Relaxed structures from a DFT study of these cases:
- tetrakis(dimethylamido)molybdenum adsorbed on a full inhibitor layer of acetylacetone (enol) (bound by Hacac → C5H7O2* + ½ H2; 3.4 per nm²) on bare TiN(100)
- the reaction Mo(NMe2)4 → C8H23MoN4* + H* (by C-H scission, on the surface's metal atoms; Mo(NMe2)4 = tetrakis(dimethylamido)molybdenum) at a full inhibitor layer of acetylacetone (enol) (bound by Hacac → C5H7O2* + ½ H2; 3.4 per nm²) on bare TiN(100)
- the reaction [C5H7O2]* + Mo(NMe2)4 → NMe2* + [C5H7O2]Mo(NMe2)3* (Mo(NMe2)4 = tetrakis(dimethylamido)molybdenum) at a full inhibitor layer of acetylacetone (enol) (bound by Hacac → C5H7O2* + ½ H2; 3.4 per nm²) on bare TiN(100)
- tetrakis(dimethylamido)molybdenum adsorbed on a full inhibitor layer of acetylacetone (enol) (bound by Hacac → C5H7O2* + ½ H2; 3.4 per nm²), less one molecule per cell, on bare TiN(100)
- the reaction [C5H7O2]* + Mo(NMe2)4 → NMe2* + [C5H7O2]Mo(NMe2)3* (Mo(NMe2)4 = tetrakis(dimethylamido)molybdenum) at a full inhibitor layer of acetylacetone (enol) (bound by Hacac → C5H7O2* + ½ H2; 3.4 per nm²), less one molecule per cell, on bare TiN(100)

They can include metastable forms and reference structures, such as a clean host or a free molecule. Learned potentials proposed many of the starting structures, and made any amorphous part.

A slab (C38H66MoN84O12Ti80), relaxed in r2SCAN+rVV10 with the first 80 atoms held:
281
Lattice="13.3585 0 0 0 13.3585 0 0 0 30" pbc="T T F"
N 0 0 6
N 6.679 0 6
Ti 4.676 0.668 6
Ti 11.355 0.668 6
N 2.672 1.336 6
N 9.351 1.336 6
Ti 0.668 2.004 6
Ti 7.347 2.004 6
N 5.343 2.672 6
N 12.023 2.672 6
Ti 3.34 3.34 6
Ti 10.019 3.34 6
N 1.336 4.008 6
N 8.015 4.008 6
Ti 6.011 4.676 6
Ti 12.691 4.676 6
N 4.008 5.343 6
N 10.687 5.343 6
Ti 2.004 6.011 6
Ti 8.683 6.011 6
N 0 6.679 6
N 6.679 6.679 6
Ti 4.676 7.347 6
Ti 11.355 7.347 6
N 2.672 8.015 6
N 9.351 8.015 6
Ti 0.668 8.683 6
Ti 7.347 8.683 6
N 5.343 9.351 6
N 12.023 9.351 6
Ti 3.34 10.019 6
Ti 10.019 10.019 6
N 1.336 10.687 6
N 8.015 10.687 6
Ti 6.011 11.355 6
Ti 12.691 11.355 6
N 4.008 12.023 6
N 10.687 12.023 6
Ti 2.004 12.691 6
Ti 8.683 12.691 6
Ti 0 0 8.112
Ti 6.679 0 8.112
N 4.676 0.668 8.112
N 11.355 0.668 8.112
Ti 2.672 1.336 8.112
Ti 9.351 1.336 8.112
N 0.668 2.004 8.112
N 7.347 2.004 8.112
Ti 5.343 2.672 8.112
Ti 12.023 2.672 8.112
N 3.34 3.34 8.112
N 10.019 3.34 8.112
Ti 1.336 4.008 8.112
Ti 8.015 4.008 8.112
N 6.011 4.676 8.112
N 12.691 4.676 8.112
Ti 4.008 5.343 8.112
Ti 10.687 5.343 8.112
N 2.004 6.011 8.112
N 8.683 6.011 8.112
Ti 0 6.679 8.112
Ti 6.679 6.679 8.112
N 4.676 7.347 8.112
N 11.355 7.347 8.112
Ti 2.672 8.015 8.112
Ti 9.351 8.015 8.112
N 0.668 8.683 8.112
N 7.347 8.683 8.112
Ti 5.343 9.351 8.112
Ti 12.023 9.351 8.112
N 3.34 10.019 8.112
N 10.019 10.019 8.112
Ti 1.336 10.687 8.112
Ti 8.015 10.687 8.112
N 6.011 11.355 8.112
N 12.691 11.355 8.112
Ti 4.008 12.023 8.112
Ti 10.687 12.023 8.112
N 2.004 12.691 8.112
N 8.683 12.691 8.112
N -0.001 0.002 10.242
N 6.677 0.002 10.241
Ti 4.639 0.657 10.22
Ti 11.319 0.657 10.22
Ti 0.701 2.004 10.23
Ti 7.379 2.004 10.228
N 5.343 2.672 10.237
N 12.023 2.672 10.237
Ti 3.308 3.336 10.231
Ti 9.988 3.336 10.23
Ti 6.046 4.686 10.216
Ti 12.726 4.686 10.217
N 4.009 5.341 10.24
N 10.688 5.341 10.241
Ti 1.982 6.022 10.224
Ti 8.661 6.022 10.225
Ti 4.672 7.352 10.231
Ti 11.351 7.352 10.232
Ti 0.695 8.668 10.224
Ti 7.374 8.667 10.223
N 5.344 9.351 10.241
N 12.023 9.351 10.241
Ti 3.313 10.036 10.224
Ti 9.993 10.035 10.224
Ti 6.016 11.349 10.231
Ti 12.697 11.349 10.233
Ti 2.026 12.683 10.229
Ti 8.705 12.682 10.225
N 2.672 1.333 10.269
N 9.352 1.333 10.266
N 1.336 4.011 10.26
N 8.015 4.011 10.26
N 6.672 6.685 10.259
N 13.351 6.685 10.259
N 2.678 8.016 10.261
N 9.358 8.015 10.261
N 1.33 10.687 10.263
N 8.009 10.686 10.261
N 4.015 12.017 10.26
N 10.694 12.017 10.26
Ti 5.339 2.673 12.205
Ti 12.019 2.673 12.207
Ti 4.006 5.352 12.218
Ti 10.685 5.352 12.219
Ti 5.344 9.349 12.221
Ti 12.024 9.35 12.221
Ti 6.679 13.35 12.216
Ti 0 13.35 12.219
N 4.701 0.674 12.325
N 11.38 0.674 12.324
N 0.653 1.998 12.345
N 7.331 1.997 12.343
N 5.985 4.67 12.31
N 12.664 4.671 12.311
N 2.019 6.008 12.301
N 8.698 6.008 12.303
N 4.673 7.345 12.327
N 11.352 7.345 12.327
N 0.656 8.687 12.294
N 7.335 8.686 12.294
N 3.353 10.011 12.298
N 10.032 10.011 12.296
N 6.014 11.354 12.324
N 12.694 11.354 12.327
N 1.99 12.695 12.308
N 8.668 12.694 12.301
Ti 2.674 1.332 12.426
Ti 9.35 1.331 12.418
N 3.357 3.352 12.36
N 10.036 3.351 12.359
Ti 1.343 4.003 12.395
Ti 8.022 4.003 12.392
Ti 0.007 6.674 12.401
Ti 6.686 6.672 12.4
Ti 2.678 8.019 12.423
Ti 9.357 8.02 12.424
Ti 1.336 10.68 12.429
Ti 8.013 10.681 12.423
Ti 4.004 12.025 12.408
Ti 10.681 12.025 12.406
O 2.827 1.24 14.415
O 9.487 1.226 14.398
O 1.096 4.186 14.374
O 7.773 4.172 14.373
O 6.593 6.757 14.395
O 13.272 6.768 14.395
O 2.627 8.035 14.371
O 9.301 8.044 14.373
O 1.35 10.641 14.38
O 8.022 10.65 14.37
O 4.055 11.991 14.374
O 10.724 11.989 14.372
H 12.403 2.177 14.898
H 5.733 2.152 14.97
C 6.867 3.946 15.235
C 0.176 3.956 15.222
H 0.718 1.884 15.32
H 7.429 1.878 15.322
C 3.418 1.285 15.542
C 10.104 1.298 15.509
C 13.224 2.524 15.541
H 10.301 3.419 15.54
C 6.141 6.32 15.496
C 12.816 6.329 15.495
C 6.579 2.51 15.572
H 3.607 3.408 15.63
C 2.325 8.098 15.602
C 8.997 8.118 15.604
C 1.471 10.468 15.632
C 8.144 10.487 15.622
C 4.306 12.294 15.577
C 10.989 12.309 15.568
C 6.14 4.964 15.87
C 12.811 4.973 15.864
H 4.904 8.002 15.943
H 11.583 8.014 15.943
H 5.527 10.577 15.939
H 12.188 10.576 15.924
H 3.291 6.225 15.967
H 9.963 6.245 15.991
H 0.452 12.308 16.04
H 7.106 12.317 16.033
C 4.108 0.214 16.127
C 10.8 0.236 16.104
C 10.031 2.614 16.229
C 1.851 9.259 16.235
C 8.525 9.281 16.231
C 3.316 2.586 16.291
H 1.592 6.243 16.378
H 8.265 6.274 16.409
C 2.507 6.84 16.407
C 9.181 6.87 16.422
C 5.633 7.363 16.446
C 12.312 7.373 16.445
H 9 2.811 16.532
C 4.767 11.167 16.455
C 11.453 11.188 16.452
C 1.205 11.667 16.5
C 7.885 11.695 16.478
H 8.789 12.308 16.516
H 6.28 2.38 16.613
H 12.872 2.401 16.567
H 2.277 2.776 16.566
H 3.919 10.497 16.627
H 2.116 12.265 16.587
H 5.562 4.693 16.746
H 12.234 4.692 16.738
H 6.474 8.009 16.713
H 13.155 8.015 16.713
H 10.598 10.537 16.661
H 4.463 0.365 17.14
H 11.165 0.415 17.107
H 10.672 2.634 17.11
H 3.928 2.597 17.192
H 5.2 6.938 17.349
H 11.878 6.948 17.348
H 1.786 9.223 17.317
H 8.459 9.25 17.313
H 5.147 11.511 17.415
H 11.87 11.54 17.394
H 2.736 7.054 17.452
H 9.414 7.102 17.462
H 0.892 11.384 17.505
H 7.611 11.428 17.499
H 0.676 0.957 17.936
H 8.364 0.762 18.037
H 1.072 3.313 18.397
H 9.541 4.1 18.487
H 12.668 0.138 18.689
H 10.65 5.467 18.661
C 0.064 0.913 18.847
H 10.107 12.339 18.845
C 8.512 1.209 19.03
H 8.32 2.279 18.955
N 12.8 2.194 19.115
C 9.982 4.785 19.207
C 0.452 3.221 19.3
N 9.86 0.983 19.5
H 13.341 4.19 19.476
H 9.183 5.398 19.649
H 0.725 0.586 19.668
H 7.766 0.765 19.708
C 10.121 12.935 19.766
H 1.13 3.003 20.142
N 10.71 4.058 20.228
H 11.11 12.805 20.225
Mo 11.162 2.193 20.255
H 9.381 12.512 20.461
H 11.931 5.716 20.733
C 11.268 4.982 21.213
H 10.47 5.544 21.716
H 11.841 4.44 21.965
N 11.036 1.908 22.188
H 12.646 0.579 22.274
H 9.329 3.106 22.434
C 11.851 0.963 22.919
C 9.953 2.422 23.01
H 11.261 0.111 23.295
H 9.313 1.61 23.386
H 12.328 1.433 23.791
H 10.338 2.963 23.887

A slab (C30H42N80O12Ti80), relaxed in r2SCAN+rVV10 with the first 80 atoms held:
244
Lattice="13.3585 0 0 0 13.3585 0 0 0 25" pbc="T T F"
N 0 0 6
N 6.679 0 6
Ti 4.676 0.668 6
Ti 11.355 0.668 6
N 2.672 1.336 6
N 9.351 1.336 6
Ti 0.668 2.004 6
Ti 7.347 2.004 6
N 5.343 2.672 6
N 12.023 2.672 6
Ti 3.34 3.34 6
Ti 10.019 3.34 6
N 1.336 4.008 6
N 8.015 4.008 6
Ti 6.011 4.676 6
Ti 12.691 4.676 6
N 4.008 5.343 6
N 10.687 5.343 6
Ti 2.004 6.011 6
Ti 8.683 6.011 6
N 0 6.679 6
N 6.679 6.679 6
Ti 4.676 7.347 6
Ti 11.355 7.347 6
N 2.672 8.015 6
N 9.351 8.015 6
Ti 0.668 8.683 6
Ti 7.347 8.683 6
N 5.343 9.351 6
N 12.023 9.351 6
Ti 3.34 10.019 6
Ti 10.019 10.019 6
N 1.336 10.687 6
N 8.015 10.687 6
Ti 6.011 11.355 6
Ti 12.691 11.355 6
N 4.008 12.023 6
N 10.687 12.023 6
Ti 2.004 12.691 6
Ti 8.683 12.691 6
Ti 0 0 8.112
Ti 6.679 0 8.112
N 4.676 0.668 8.112
N 11.355 0.668 8.112
Ti 2.672 1.336 8.112
Ti 9.351 1.336 8.112
N 0.668 2.004 8.112
N 7.347 2.004 8.112
Ti 5.343 2.672 8.112
Ti 12.023 2.672 8.112
N 3.34 3.34 8.112
N 10.019 3.34 8.112
Ti 1.336 4.008 8.112
Ti 8.015 4.008 8.112
N 6.011 4.676 8.112
N 12.691 4.676 8.112
Ti 4.008 5.343 8.112
Ti 10.687 5.343 8.112
N 2.004 6.011 8.112
N 8.683 6.011 8.112
Ti 0 6.679 8.112
Ti 6.679 6.679 8.112
N 4.676 7.347 8.112
N 11.355 7.347 8.112
Ti 2.672 8.015 8.112
Ti 9.351 8.015 8.112
N 0.668 8.683 8.112
N 7.347 8.683 8.112
Ti 5.343 9.351 8.112
Ti 12.023 9.351 8.112
N 3.34 10.019 8.112
N 10.019 10.019 8.112
Ti 1.336 10.687 8.112
Ti 8.015 10.687 8.112
N 6.011 11.355 8.112
N 12.691 11.355 8.112
Ti 4.008 12.023 8.112
Ti 10.687 12.023 8.112
N 2.004 12.691 8.112
N 8.683 12.691 8.112
N -0.001 0.003 10.24
N 6.678 0.003 10.24
Ti 4.641 0.657 10.216
Ti 11.321 0.658 10.216
Ti 0.699 2.008 10.232
Ti 7.378 2.009 10.231
N 5.343 2.672 10.236
N 12.023 2.672 10.236
Ti 3.307 3.339 10.23
Ti 9.986 3.339 10.23
Ti 6.047 4.686 10.221
Ti 12.726 4.686 10.222
N 4.009 5.341 10.241
N 10.688 5.341 10.241
Ti 1.981 6.019 10.228
Ti 8.66 6.019 10.229
Ti 4.67 7.353 10.232
Ti 11.349 7.353 10.232
Ti 0.694 8.666 10.224
Ti 7.373 8.666 10.224
N 5.343 9.351 10.241
N 12.022 9.351 10.241
Ti 3.312 10.033 10.223
Ti 9.991 10.033 10.223
Ti 6.015 11.35 10.231
Ti 12.694 11.35 10.232
Ti 2.026 12.681 10.225
Ti 8.705 12.68 10.225
N 2.672 1.333 10.26
N 9.351 1.332 10.261
N 1.335 4.01 10.269
N 8.014 4.01 10.269
N 6.672 6.685 10.26
N 13.351 6.685 10.259
N 2.677 8.015 10.263
N 9.356 8.015 10.263
N 1.329 10.686 10.261
N 8.009 10.687 10.261
N 4.015 12.016 10.258
N 10.694 12.016 10.258
Ti 5.348 2.67 12.206
Ti 12.028 2.67 12.206
Ti 4.008 5.352 12.217
Ti 10.686 5.352 12.218
Ti 5.342 9.352 12.22
Ti 12.022 9.352 12.221
Ti 0.003 13.351 12.219
Ti 6.682 13.351 12.219
N 4.702 0.672 12.306
N 11.382 0.672 12.306
N 3.354 3.346 12.343
N 10.034 3.346 12.343
N 5.986 4.669 12.325
N 12.665 4.669 12.325
N 2.017 6.007 12.307
N 8.696 6.007 12.307
N 4.672 7.348 12.325
N 11.35 7.349 12.325
N 0.654 8.692 12.297
N 7.333 8.692 12.298
N 3.352 10.015 12.293
N 10.03 10.015 12.292
N 6.015 11.357 12.326
N 12.694 11.357 12.327
N 1.989 12.694 12.304
N 8.668 12.694 12.304
Ti 2.665 1.341 12.39
Ti 9.344 1.341 12.391
N 0.651 1.992 12.362
N 7.331 1.991 12.362
Ti 1.334 4.013 12.429
Ti 8.012 4.012 12.428
Ti 0.003 6.677 12.405
Ti 6.683 6.677 12.407
Ti 2.671 8.021 12.427
Ti 9.35 8.022 12.428
Ti 1.33 10.683 12.423
Ti 8.008 10.684 12.423
Ti 4 12.029 12.396
Ti 10.679 12.03 12.395
O 2.934 1.167 14.375
O 9.617 1.159 14.376
O 1.194 4.099 14.422
O 7.88 4.093 14.42
O 6.641 6.701 14.369
O 13.318 6.71 14.368
O 2.666 8.057 14.377
O 9.343 8.058 14.379
O 1.392 10.662 14.373
O 8.071 10.664 14.372
O 4.1 11.933 14.391
O 10.779 11.928 14.391
H 11.756 3.148 14.868
H 5.071 3.158 14.873
C 3.884 1.4 15.187
C 10.568 1.392 15.187
H 3.375 3.483 15.216
H 10.061 3.475 15.212
C 4.211 2.838 15.479
C 10.897 2.83 15.476
C 4.592 12.384 15.47
C 11.274 12.377 15.469
C 0.65 4.085 15.572
C 7.334 4.076 15.569
C 6.424 6.417 15.583
C 13.097 6.427 15.581
C 2.58 8.243 15.63
C 9.259 8.247 15.631
C 1.725 10.612 15.597
C 8.403 10.616 15.597
H 7.334 1.945 15.708
H 0.668 1.955 15.726
C 4.626 0.388 15.814
C 11.309 0.38 15.813
H 5.208 8.138 15.94
H 11.888 8.153 15.934
H 5.835 10.708 15.917
H 12.512 10.696 15.91
H 0.791 12.504 15.939
H 7.451 12.497 15.95
H 3.617 6.414 16.037
H 10.284 6.41 16.034
C 6.648 5.152 16.15
C 13.318 5.161 16.149
C 2.217 9.459 16.23
C 8.895 9.464 16.23
C 0.821 2.822 16.373
C 7.496 2.805 16.362
C 12.652 7.568 16.449
C 11.794 11.342 16.42
C 5.11 11.351 16.423
C 1.552 11.874 16.398
C 8.229 11.879 16.394
H 2.479 12.451 16.393
H 9.149 12.468 16.364
H 4.516 2.988 16.515
H 11.202 2.983 16.512
C 2.863 7.051 16.502
C 9.544 7.058 16.506
C 5.979 7.558 16.451
H 1.957 6.448 16.596
H 8.633 6.466 16.622
H 0.147 8.235 16.601
H 6.829 8.231 16.597
H 5.24 0.671 16.661
H 11.927 0.662 16.658
H 8.522 2.725 16.73
H 1.846 2.755 16.745
H 4.272 10.707 16.703
H 10.954 10.702 16.704
H 0.145 2.782 17.226
H 6.821 2.764 17.216
H 6.329 5.02 17.177
H 12.998 5.03 17.175
H 2.306 9.505 17.309
H 8.985 9.51 17.309
H 5.553 11.783 17.318
H 12.242 11.772 17.312
H 5.617 7.229 17.424
H 12.283 7.239 17.419
H 1.293 11.665 17.436
H 7.997 11.673 17.44
H 3.183 7.341 17.502
H 9.883 7.353 17.499

A slab (C33H59MoN84O10Ti80), relaxed in r2SCAN+rVV10 with the first 80 atoms held:
267
Lattice="13.3585 0 0 0 13.3585 0 0 0 30" pbc="T T F"
N 0 0 6
N 6.679 0 6
Ti 4.676 0.668 6
Ti 11.355 0.668 6
N 2.672 1.336 6
N 9.351 1.336 6
Ti 0.668 2.004 6
Ti 7.347 2.004 6
N 5.343 2.672 6
N 12.023 2.672 6
Ti 3.34 3.34 6
Ti 10.019 3.34 6
N 1.336 4.008 6
N 8.015 4.008 6
Ti 6.011 4.676 6
Ti 12.691 4.676 6
N 4.008 5.343 6
N 10.687 5.343 6
Ti 2.004 6.011 6
Ti 8.683 6.011 6
N 0 6.679 6
N 6.679 6.679 6
Ti 4.676 7.347 6
Ti 11.355 7.347 6
N 2.672 8.015 6
N 9.351 8.015 6
Ti 0.668 8.683 6
Ti 7.347 8.683 6
N 5.343 9.351 6
N 12.023 9.351 6
Ti 3.34 10.019 6
Ti 10.019 10.019 6
N 1.336 10.687 6
N 8.015 10.687 6
Ti 6.011 11.355 6
Ti 12.691 11.355 6
N 4.008 12.023 6
N 10.687 12.023 6
Ti 2.004 12.691 6
Ti 8.683 12.691 6
Ti 0 0 8.112
Ti 6.679 0 8.112
N 4.676 0.668 8.112
N 11.355 0.668 8.112
Ti 2.672 1.336 8.112
Ti 9.351 1.336 8.112
N 0.668 2.004 8.112
N 7.347 2.004 8.112
Ti 5.343 2.672 8.112
Ti 12.023 2.672 8.112
N 3.34 3.34 8.112
N 10.019 3.34 8.112
Ti 1.336 4.008 8.112
Ti 8.015 4.008 8.112
N 6.011 4.676 8.112
N 12.691 4.676 8.112
Ti 4.008 5.343 8.112
Ti 10.687 5.343 8.112
N 2.004 6.011 8.112
N 8.683 6.011 8.112
Ti 0 6.679 8.112
Ti 6.679 6.679 8.112
N 4.676 7.347 8.112
N 11.355 7.347 8.112
Ti 2.672 8.015 8.112
Ti 9.351 8.015 8.112
N 0.668 8.683 8.112
N 7.347 8.683 8.112
Ti 5.343 9.351 8.112
Ti 12.023 9.351 8.112
N 3.34 10.019 8.112
N 10.019 10.019 8.112
Ti 1.336 10.687 8.112
Ti 8.015 10.687 8.112
N 6.011 11.355 8.112
N 12.691 11.355 8.112
Ti 4.008 12.023 8.112
Ti 10.687 12.023 8.112
N 2.004 12.691 8.112
N 8.683 12.691 8.112
N 0.001 0.001 10.243
N 6.678 0.005 10.243
Ti 4.642 0.665 10.219
Ti 11.319 0.652 10.222
Ti 0.701 2.004 10.231
Ti 7.378 2.009 10.231
N 5.344 2.676 10.238
N 12.023 2.668 10.236
Ti 3.311 3.338 10.232
Ti 9.989 3.329 10.232
Ti 6.043 4.694 10.225
Ti 12.722 4.682 10.214
N 4.007 5.342 10.248
N 10.687 5.338 10.239
Ti 1.981 6.024 10.233
Ti 8.654 5.998 10.217
Ti 4.672 7.35 10.236
Ti 11.377 7.341 10.22
N 9.358 8.014 10.234
Ti 0.693 8.673 10.228
Ti 7.342 8.659 10.21
N 12.029 9.35 10.237
N 5.338 9.351 10.238
Ti 3.319 10.027 10.228
Ti 10.02 10.047 10.209
N 8.008 10.688 10.234
Ti 12.699 11.35 10.232
Ti 5.993 11.359 10.228
Ti 2.032 12.683 10.231
Ti 8.709 12.702 10.224
N 2.672 1.335 10.269
N 9.352 1.336 10.271
N 1.336 4.011 10.262
N 8.013 4.005 10.26
N 6.671 6.682 10.261
N 13.357 6.684 10.26
N 2.677 8.015 10.272
N 1.333 10.687 10.266
N 4.01 12.019 10.258
N 10.695 12.02 10.254
Ti 5.34 2.677 12.21
Ti 12.013 2.671 12.207
Ti 10.682 5.346 12.217
Ti 4.009 5.358 12.23
Ti 9.35 8.016 12.208
Ti 5.348 9.344 12.223
Ti 12.02 9.351 12.22
Ti 8.015 10.681 12.225
Ti 0.001 13.349 12.219
Ti 6.681 13.354 12.22
N 4.702 0.679 12.317
N 11.38 0.67 12.327
N 0.651 1.997 12.338
N 7.332 1.994 12.344
N 5.988 4.675 12.323
N 12.663 4.669 12.298
N 2.015 6.008 12.325
N 8.706 6.023 12.326
N 4.677 7.347 12.348
N 11.329 7.351 12.343
N 0.652 8.685 12.308
N 7.359 8.696 12.332
N 3.355 10.011 12.303
N 10.014 9.993 12.331
N 12.69 11.352 12.331
N 1.989 12.699 12.308
N 8.662 12.682 12.324
Ti 2.679 1.335 12.434
Ti 9.357 1.322 12.439
N 3.355 3.357 12.356
N 10.037 3.351 12.362
Ti 1.34 4 12.383
Ti 8.025 4.001 12.392
Ti 0.004 6.675 12.389
Ti 6.702 6.678 12.408
Ti 2.676 8.022 12.437
Ti 1.342 10.683 12.424
N 6.033 11.346 12.351
Ti 4.014 12.027 12.402
Ti 10.679 12.017 12.397
O 3.99 12.062 14.345
O 9.505 1.249 14.436
O 2.808 1.313 14.412
O 1.033 4.11 14.399
O 7.767 4.145 14.381
O 13.197 6.696 14.398
O 6.727 6.813 14.439
O 2.591 8.079 14.406
O 1.322 10.664 14.388
O 10.622 11.971 14.352
H 8.467 10.649 14.632
H 12.192 2.07 14.847
H 6.757 10.148 14.847
H 5.522 2.283 14.857
H 0.554 1.758 15.12
C 0.029 3.841 15.126
H 7.198 1.85 15.207
C 6.821 3.959 15.207
C 12.496 6.17 15.317
H 10.936 7.617 15.318
C 13.079 2.392 15.411
C 7.73 10.239 15.354
C 6.398 2.538 15.473
C 6.255 6.366 15.53
H 8.011 12.89 15.455
C 3.193 1.237 15.624
C 9.931 1.171 15.634
H 1.906 5.911 15.633
C 2.043 8.025 15.555
H 8.061 9.233 15.616
C 1.154 10.372 15.611
C 10.7 12.146 15.605
C 3.923 12.2 15.598
H 6.29 12.491 15.628
C 12.53 4.814 15.667
H 3.978 10.094 15.794
H 9.798 3.291 15.866
H 3.395 3.351 15.852
C 6.167 5.006 15.871
H 11.697 10.275 15.866
C 11.566 7.097 16.047
H 5.009 8.038 15.992
H 13.294 12.085 16.016
C 7.265 12.454 16.128
C 10.481 0.025 16.226
C 3.666 0.071 16.232
C 1.386 9.103 16.165
C 2.202 6.728 16.295
C 3.069 2.494 16.446
H 11.805 4.477 16.397
C 10.998 10.914 16.41
C 4.177 10.968 16.413
H 12.819 2.237 16.461
H 6.077 2.39 16.506
C 9.739 2.398 16.489
H 3.254 6.574 16.546
C 5.746 7.403 16.492
H 10.065 10.357 16.546
N 7.644 11.096 16.512
C 0.729 11.509 16.497
H 12.16 7.866 16.55
H 1.573 12.193 16.619
H 2.023 2.678 16.703
H 5.554 4.748 16.727
H 10.94 6.581 16.773
H 6.573 8.055 16.791
H 5.217 10.928 16.755
H 8.74 2.384 16.937
H 7.204 13.109 17.011
H 1.611 6.694 17.21
H 1.101 8.969 17.202
H 3.811 0.102 17.306
H 10.674 0.079 17.29
H 10.465 2.445 17.302
H 3.539 10.933 17.297
H 3.646 2.434 17.369
H 5.309 6.965 17.389
H 9.05 8.412 17.368
H 11.397 11.146 17.393
H 0.403 11.173 17.481
C 9.07 8.203 18.437
Mo 7.772 10.931 18.457
H 8.549 7.251 18.615
H 10.117 8.064 18.742
H 4.369 9.543 18.814
H 9.344 0.873 19.223
H 5.893 8.741 19.226
N 8.451 9.288 19.173
H 4.22 11.989 19.183
H 11.128 12.488 19.195
N 5.997 10.84 19.271
N 9.029 12.145 19.37
H 5.711 12.911 19.442
H 7.663 0.376 19.462
C 5.26 9.598 19.454
H 10.644 10.807 19.491
C 8.695 0.145 19.733
C 10.403 11.845 19.72
C 5.201 11.976 19.68
H 4.918 9.51 20.496
C 8.47 9.026 20.608
H 8.805 0.311 20.816
H 7.958 8.083 20.841
H 5.014 11.958 20.764
H 10.563 12.006 20.797
H 9.5 8.941 20.98
H 7.974 9.835 21.143
